Relaxed surfaces of Pt5In (Cmmm)

Miller indices refer to the conventional cell with roughly a = 4.0 Å, b = 12.1 Å, c = 4.0 Å. A slab's termination, or an adsorbate's site, needn't be the most stable one. Unless it was free, the lattice is the bulk crystal's, which may come from another functional.

A (131) slab (4 In and 20 Pt atoms), relaxed in r2SCAN:
24
Lattice="5.6452 0 0 1.3429 7.3279 0 0 0 21.2984" pbc="T T F"
In 1.452 5.655 6.98
Pt 4.305 0.777 7.25
Pt 2.898 3.188 7.224
Pt 5.683 3.163 7.212
Pt 4.297 5.64 7.217
Pt 1.496 0.809 7.293
In 4.269 4.05 9.472
Pt 1.443 4.056 9.461
Pt 2.809 6.467 9.452
Pt 5.671 6.522 9.514
Pt 2.891 1.57 9.574
Pt 5.707 1.621 9.564
Pt 2.846 4.934 11.724
Pt 5.675 4.883 11.734
Pt 2.927 0.037 11.847
Pt 4.293 2.447 11.838
In 1.468 2.454 11.827
Pt 1.408 7.309 11.784
Pt 1.432 5.727 14.049
Pt 4.241 5.695 14.005
Pt 1.44 0.864 14.081
Pt 2.839 3.316 14.075
Pt 5.698 3.341 14.087
In 4.285 0.849 14.318

A (131) slab with H added as an adsorbate (1 H, 8 In and 40 Pt atoms), relaxed in r2SCAN with the first 24 atoms held:
49
Lattice="-4.3023 7.3279 0 -6.9882 -7.3279 0 0 0 21.2984" pbc="T T F"
In -5.536 -1.673 5.73
In -4.193 5.655 5.73
Pt -6.95 -4.165 5.962
Pt -4.09 -4.14 5.974
Pt -8.337 -1.688 5.967
Pt -2.691 -1.688 5.967
Pt -9.795 0.809 6.043
Pt -6.986 0.777 6
Pt -4.15 0.809 6.043
Pt -1.341 0.777 6
Pt -5.607 3.163 5.962
Pt -2.747 3.188 5.974
In -8.365 -3.278 8.222
Pt -5.545 -3.271 8.211
Pt -9.824 -0.861 8.202
Pt -4.179 -0.861 8.202
In -7.022 4.05 8.222
Pt -4.202 4.056 8.211
Pt -6.926 -5.707 8.314
Pt -6.962 -0.805 8.264
Pt -1.317 -0.805 8.264
Pt -8.4 1.57 8.324
Pt -5.583 1.621 8.314
Pt -2.755 1.57 8.324
Pt -6.967 -2.46 10.504
Pt -9.789 -2.415 10.462
Pt -4.152 -2.412 10.489
Pt -5.593 -0.058 10.53
Pt -11.244 -0.04 10.528
Pt -5.635 4.869 10.479
Pt -8.351 -4.898 10.584
In -5.533 -4.892 10.571
Pt -8.373 0.012 10.593
Pt -2.739 0.019 10.592
Pt -7.009 2.424 10.586
In -4.193 2.435 10.574
Pt -4.159 -4.055 12.812
Pt -6.978 -4.044 12.832
Pt -8.43 -1.674 12.759
Pt -2.747 -1.662 12.753
Pt -9.879 0.822 12.818
Pt -4.24 0.838 12.827
Pt -5.615 3.307 12.834
Pt -2.838 3.279 12.827
Pt -4.222 5.679 12.788
Pt -5.576 -1.664 12.887
In -7.033 0.815 13.047
In -1.388 0.809 13.067
H -5.542 -1.742 14.432

A (131) slab with H added as an adsorbate (1 H, 8 In and 40 Pt atoms), relaxed in r2SCAN with the first 24 atoms held:
49
Lattice="-4.3023 7.3279 0 -6.9882 -7.3279 0 0 0 21.2984" pbc="T T F"
In -5.536 -1.673 5.73
In -4.193 5.655 5.73
Pt -6.95 -4.165 5.962
Pt -4.09 -4.14 5.974
Pt -8.337 -1.688 5.967
Pt -2.691 -1.688 5.967
Pt -9.795 0.809 6.043
Pt -6.986 0.777 6
Pt -4.15 0.809 6.043
Pt -1.341 0.777 6
Pt -5.607 3.163 5.962
Pt -2.747 3.188 5.974
In -8.365 -3.278 8.222
Pt -5.545 -3.271 8.211
Pt -9.824 -0.861 8.202
Pt -4.179 -0.861 8.202
In -7.022 4.05 8.222
Pt -4.202 4.056 8.211
Pt -6.926 -5.707 8.314
Pt -6.962 -0.805 8.264
Pt -1.317 -0.805 8.264
Pt -8.4 1.57 8.324
Pt -5.583 1.621 8.314
Pt -2.755 1.57 8.324
Pt -6.962 -2.457 10.488
Pt -9.788 -2.403 10.467
Pt -4.149 -2.412 10.473
Pt -11.226 -0.021 10.534
Pt -5.59 -0.024 10.531
Pt -5.621 4.881 10.482
Pt -8.338 -4.886 10.592
In -5.527 -4.882 10.618
Pt -8.38 0.03 10.589
Pt -2.724 0.027 10.583
Pt -7.009 2.445 10.589
In -4.184 2.449 10.568
Pt -8.408 -1.65 12.743
Pt -2.77 -1.648 12.749
Pt -5.569 -1.584 12.786
Pt -4.21 0.865 12.824
Pt -5.6 3.333 12.832
Pt -2.827 3.31 12.819
Pt -4.222 5.712 12.792
Pt -6.978 -3.98 12.907
Pt -4.138 -4.011 12.892
Pt -9.853 0.82 12.901
In -7.009 0.839 13.057
In -1.379 0.829 13.051
H -5.58 -4.864 13.748

A (131) slab with CO added as an adsorbate (1 C, 8 In, 1 O and 40 Pt atoms), relaxed in r2SCAN with the first 24 atoms held:
50
Lattice="-4.3023 7.3279 0 -6.9882 -7.3279 0 0 0 21.2984" pbc="T T F"
In -5.536 -1.673 5.73
In -4.193 5.655 5.73
Pt -6.95 -4.165 5.962
Pt -4.09 -4.14 5.974
Pt -8.337 -1.688 5.967
Pt -2.691 -1.688 5.967
Pt -9.795 0.809 6.043
Pt -6.986 0.777 6
Pt -4.15 0.809 6.043
Pt -1.341 0.777 6
Pt -5.607 3.163 5.962
Pt -2.747 3.188 5.974
In -8.365 -3.278 8.222
Pt -5.545 -3.271 8.211
Pt -9.824 -0.861 8.202
Pt -4.179 -0.861 8.202
In -7.022 4.05 8.222
Pt -4.202 4.056 8.211
Pt -6.926 -5.707 8.314
Pt -6.962 -0.805 8.264
Pt -1.317 -0.805 8.264
Pt -8.4 1.57 8.324
Pt -5.583 1.621 8.314
Pt -2.755 1.57 8.324
Pt -6.963 -2.46 10.498
Pt -9.782 -2.399 10.47
Pt -4.149 -2.418 10.475
Pt -11.214 -0.01 10.541
Pt -5.594 -0.02 10.527
Pt -5.613 4.885 10.485
Pt -8.329 -4.884 10.597
In -5.525 -4.878 10.628
Pt -8.39 0.04 10.604
Pt -2.72 0.024 10.574
Pt -7.017 2.451 10.594
In -4.182 2.453 10.564
Pt -2.768 -1.664 12.743
Pt -8.401 -1.645 12.75
Pt -5.565 -1.572 12.775
Pt -4.193 0.866 12.813
Pt -5.593 3.328 12.834
Pt -2.814 3.31 12.818
Pt -4.209 5.723 12.793
Pt -6.967 -3.998 12.968
Pt -4.136 -4.028 12.953
Pt -9.843 0.844 12.978
In -6.973 0.827 13.044
In -1.398 0.803 13.03
C -5.568 -4.83 14.286
O -5.551 -4.814 15.467

A (131) slab with CO added as an adsorbate (1 C, 8 In, 1 O and 40 Pt atoms), relaxed in r2SCAN with the first 24 atoms held:
50
Lattice="-4.3023 7.3279 0 -6.9882 -7.3279 0 0 0 21.2984" pbc="T T F"
In -5.536 -1.673 5.73
In -4.193 5.655 5.73
Pt -6.95 -4.165 5.962
Pt -4.09 -4.14 5.974
Pt -8.337 -1.688 5.967
Pt -2.691 -1.688 5.967
Pt -9.795 0.809 6.043
Pt -6.986 0.777 6
Pt -4.15 0.809 6.043
Pt -1.341 0.777 6
Pt -5.607 3.163 5.962
Pt -2.747 3.188 5.974
In -8.365 -3.278 8.222
Pt -5.545 -3.271 8.211
Pt -9.824 -0.861 8.202
Pt -4.179 -0.861 8.202
In -7.022 4.05 8.222
Pt -4.202 4.056 8.211
Pt -6.926 -5.707 8.314
Pt -6.962 -0.805 8.264
Pt -1.317 -0.805 8.264
Pt -8.4 1.57 8.324
Pt -5.583 1.621 8.314
Pt -2.755 1.57 8.324
Pt -6.963 -2.468 10.497
Pt -9.785 -2.415 10.465
Pt -4.151 -2.416 10.483
Pt -11.235 -0.029 10.526
Pt -5.591 -0.014 10.526
Pt -5.629 4.876 10.482
Pt -8.322 -4.887 10.61
In -5.527 -4.877 10.623
Pt -8.374 0.021 10.585
Pt -2.726 0.035 10.58
Pt -7.038 2.447 10.608
In -4.19 2.454 10.566
Pt -8.416 -1.667 12.742
Pt -2.759 -1.647 12.744
Pt -5.584 -1.541 12.767
Pt -9.867 0.763 12.835
Pt -4.202 0.865 12.818
Pt -5.617 3.314 12.838
Pt -2.811 3.288 12.821
Pt -4.227 5.672 12.787
Pt -6.957 -4.022 12.992
Pt -4.149 -4.046 12.984
In -7.019 0.828 13.07
In -1.377 0.802 13.066
C -5.552 -4.081 14.432
O -5.548 -4.093 15.599

A (131) slab with CO added as an adsorbate (1 C, 8 In, 1 O and 40 Pt atoms), relaxed in r2SCAN with the first 24 atoms held:
50
Lattice="-4.3023 7.3279 0 -6.9882 -7.3279 0 0 0 21.2984" pbc="T T F"
In -5.536 -1.673 5.73
In -4.193 5.655 5.73
Pt -6.95 -4.165 5.962
Pt -4.09 -4.14 5.974
Pt -8.337 -1.688 5.967
Pt -2.691 -1.688 5.967
Pt -9.795 0.809 6.043
Pt -6.986 0.777 6
Pt -4.15 0.809 6.043
Pt -1.341 0.777 6
Pt -5.607 3.163 5.962
Pt -2.747 3.188 5.974
In -8.365 -3.278 8.222
Pt -5.545 -3.271 8.211
Pt -9.824 -0.861 8.202
Pt -4.179 -0.861 8.202
In -7.022 4.05 8.222
Pt -4.202 4.056 8.211
Pt -6.926 -5.707 8.314
Pt -6.962 -0.805 8.264
Pt -1.317 -0.805 8.264
Pt -8.4 1.57 8.324
Pt -5.583 1.621 8.314
Pt -2.755 1.57 8.324
Pt -9.798 -2.403 10.483
Pt -6.959 -2.449 10.483
Pt -4.118 -2.407 10.488
Pt -11.231 -0.044 10.543
Pt -5.584 -0.038 10.523
Pt -5.628 4.87 10.492
Pt -8.334 -4.892 10.574
In -5.516 -4.881 10.565
Pt -8.369 0.031 10.589
Pt -2.721 0.014 10.596
Pt -6.973 2.431 10.61
In -4.174 2.455 10.569
Pt -4.187 -4.055 12.821
Pt -6.933 -3.994 12.832
Pt -8.404 -1.646 12.753
Pt -5.55 -1.622 12.787
Pt -4.219 0.847 12.799
Pt -9.871 0.85 12.829
Pt -2.767 3.283 12.81
Pt -2.768 -1.64 12.859
Pt -5.614 3.253 12.933
Pt -4.199 5.695 12.89
In -1.369 0.866 13.035
In -7.028 0.802 13.087
C -5.611 4.929 14.2
O -5.679 4.956 15.378

A (131) slab with CO added as an adsorbate (1 C, 8 In, 1 O and 40 Pt atoms), relaxed in r2SCAN with the first 24 atoms held:
50
Lattice="-4.3023 7.3279 0 -6.9882 -7.3279 0 0 0 21.2984" pbc="T T F"
In -5.536 -1.673 5.73
In -4.193 5.655 5.73
Pt -6.95 -4.165 5.962
Pt -4.09 -4.14 5.974
Pt -8.337 -1.688 5.967
Pt -2.691 -1.688 5.967
Pt -9.795 0.809 6.043
Pt -6.986 0.777 6
Pt -4.15 0.809 6.043
Pt -1.341 0.777 6
Pt -5.607 3.163 5.962
Pt -2.747 3.188 5.974
In -8.365 -3.278 8.222
Pt -5.545 -3.271 8.211
Pt -9.824 -0.861 8.202
Pt -4.179 -0.861 8.202
In -7.022 4.05 8.222
Pt -4.202 4.056 8.211
Pt -6.926 -5.707 8.314
Pt -6.962 -0.805 8.264
Pt -1.317 -0.805 8.264
Pt -8.4 1.57 8.324
Pt -5.583 1.621 8.314
Pt -2.755 1.57 8.324
Pt -6.961 -2.453 10.527
Pt -9.785 -2.417 10.453
Pt -4.155 -2.402 10.506
Pt -11.247 -0.041 10.524
Pt -5.633 4.869 10.469
Pt -8.351 -4.894 10.577
In -5.534 -4.887 10.563
Pt -5.596 -0.068 10.569
Pt -8.378 0.015 10.586
Pt -2.741 0.022 10.591
Pt -7.003 2.43 10.569
In -4.191 2.437 10.566
Pt -2.698 -1.659 12.745
Pt -7.001 -4.066 12.821
Pt -4.139 -4.082 12.788
Pt -8.47 -1.664 12.756
Pt -9.89 0.822 12.811
Pt -4.216 0.875 12.827
Pt -5.602 3.313 12.831
Pt -2.837 3.292 12.828
Pt -4.221 5.687 12.784
Pt -5.574 -1.625 12.94
In -7.046 0.853 13.015
In -1.389 0.815 13.083
C -5.471 -1.827 14.763
O -5.406 -1.91 15.901
